Relaxed structures from a DFT study of a free-standing (001) film of 6 cation layers cut from polar orthorhombic (Pca21) Hf0.5Zr0.5O2; polar axis c, Hf and Zr in alternate planes, with 1 × (O replaced by 2 F) on each face per 26 Å² cell, faces named by its polarization as cut

They can include metastable forms, forms that only their symmetry keeps from distorting, and reference structures, such as a clean host or a free molecule. Many lattices were held, and may come from another functional. Learned potentials proposed many of the starting structures, and made any amorphous part.

A film (4 F, 6 Hf, 22 O and 6 Zr atoms), relaxed in r2SCAN+rVV10:
38
Lattice="5.0381 0 0 -0.0016 5.2489 0 0 0 29.5" pbc="T T F"
F 2.696 3.016 7.006
F 0.226 2.041 7.381
O 0.061 4.716 7.496
Zr 3.984 3.409 8.367
Hf 0.998 0.691 8.706
O 2.53 4.659 9.396
O 2.48 1.985 9.512
O 5.001 2.119 9.888
O 5.031 4.771 10.076
Hf 3.571 0.788 10.895
Zr 1.467 3.372 10.859
O 2.838 2.401 12.006
O 2.219 5.013 11.972
O 4.748 0.827 12.585
O 0.35 3.432 12.608
Zr 3.991 2.471 13.71
Hf 1.073 5.083 13.696
O 2.514 1.075 14.633
O 2.547 3.739 14.628
O 0.024 1.227 15.094
O 5.033 3.889 15.108
Zr 1.464 2.489 16.019
Hf 3.602 5.135 16.044
O 2.796 1.472 17.153
O 2.318 4.057 17.166
O 0.268 2.629 17.674
O 4.805 0.072 17.753
Hf 1.064 4.237 18.781
Zr 3.919 1.649 18.881
O 2.586 0.113 19.58
O 2.378 2.837 20.017
O 4.859 3.178 20.047
O 5.006 0.509 20.485
Hf 3.467 4.394 21.165
Zr 1.204 1.913 21.444
O 2.556 0.71 22.114
F 4.735 3.067 22.458
F 2.197 3.449 22.494

A film (4 F, 6 Hf, 22 O and 6 Zr atoms), relaxed in r2SCAN+rVV10:
38
Lattice="5.0381 0 0 -0.0016 5.2489 0 0 0 29.5" pbc="T T F"
F 0.97 0.732 6.999
O 1.416 3.345 7.089
F 3.749 3.812 7.425
Zr 0.037 2.357 7.98
Hf 2.078 4.805 8.292
O 3.641 0.894 8.593
O 0.496 3.825 9.42
O 1.005 1.23 9.555
O 2.88 4.138 10.108
Hf 4.462 0.15 10.486
Zr 1.61 2.753 10.986
O 3.284 1.597 11.286
O 0.05 3.928 11.96
O 0.564 1.184 12.173
O 2.357 3.448 12.856
Zr 4.046 2.304 13.169
Hf 1.171 4.949 13.583
O 2.878 0.793 13.89
O 4.676 3.817 14.572
O 0.145 1.256 14.795
O 1.933 4.289 15.491
Hf 3.644 0.125 15.785
Zr 0.774 2.766 16.202
O 2.483 1.65 16.496
O 4.264 3.899 17.181
O 4.778 1.153 17.418
O 1.506 3.415 18.13
Zr 3.207 2.291 18.401
Hf 0.377 4.951 18.839
O 2.043 0.801 19.173
O 3.854 3.838 19.769
O 4.337 1.267 20.024
O 1.141 4.257 20.796
Hf 2.862 0.07 21.108
Zr 4.87 2.802 21.398
F 1.56 1.584 21.803
O 3.617 3.936 22.31
F 3.961 1.249 22.501

A film (4 F, 6 Hf, 22 O and 6 Zr atoms), relaxed in r2SCAN+rVV10:
38
Lattice="5.0381 0 0 -0.0016 5.2489 0 0 0 29.7" pbc="T T F"
F 2.459 0.918 6.995
F 5 0.889 7.254
O 2.474 3.657 7.528
Zr 3.613 2.225 8.157
Hf 1.348 5.022 8.404
O 5.026 3.541 8.854
O 2.28 1.405 9.481
O 4.78 1.08 9.821
O 2.129 4.209 10.16
Zr 0.784 2.676 10.713
Hf 3.353 0.311 11.123
O 4.614 4.003 11.67
O 2.202 1.845 12.06
O 4.71 1.543 12.411
O 2.397 4.554 12.786
Hf 1.144 0.683 13.546
Zr 3.657 3.121 13.54
O 4.921 4.55 14.285
O 2.611 1.54 14.695
O 0.079 1.828 15.037
O 2.713 4.005 15.394
Hf 3.985 0.296 15.975
Zr 1.509 2.668 16.359
O 0.211 4.229 16.887
O 2.53 1.033 17.299
O 0 1.431 17.638
O 2.345 3.503 18.149
Hf 1.088 5.117 18.588
Zr 3.661 2.224 19.031
O 4.913 3.775 19.55
O 2.604 0.574 19.906
O 0.094 0.958 20.226
O 2.854 3.019 20.926
Hf 4.009 4.695 21.313
Zr 1.538 1.604 21.584
F 0.259 3.237 22.191
O 2.662 0.327 22.457
F 0.118 0.506 22.705
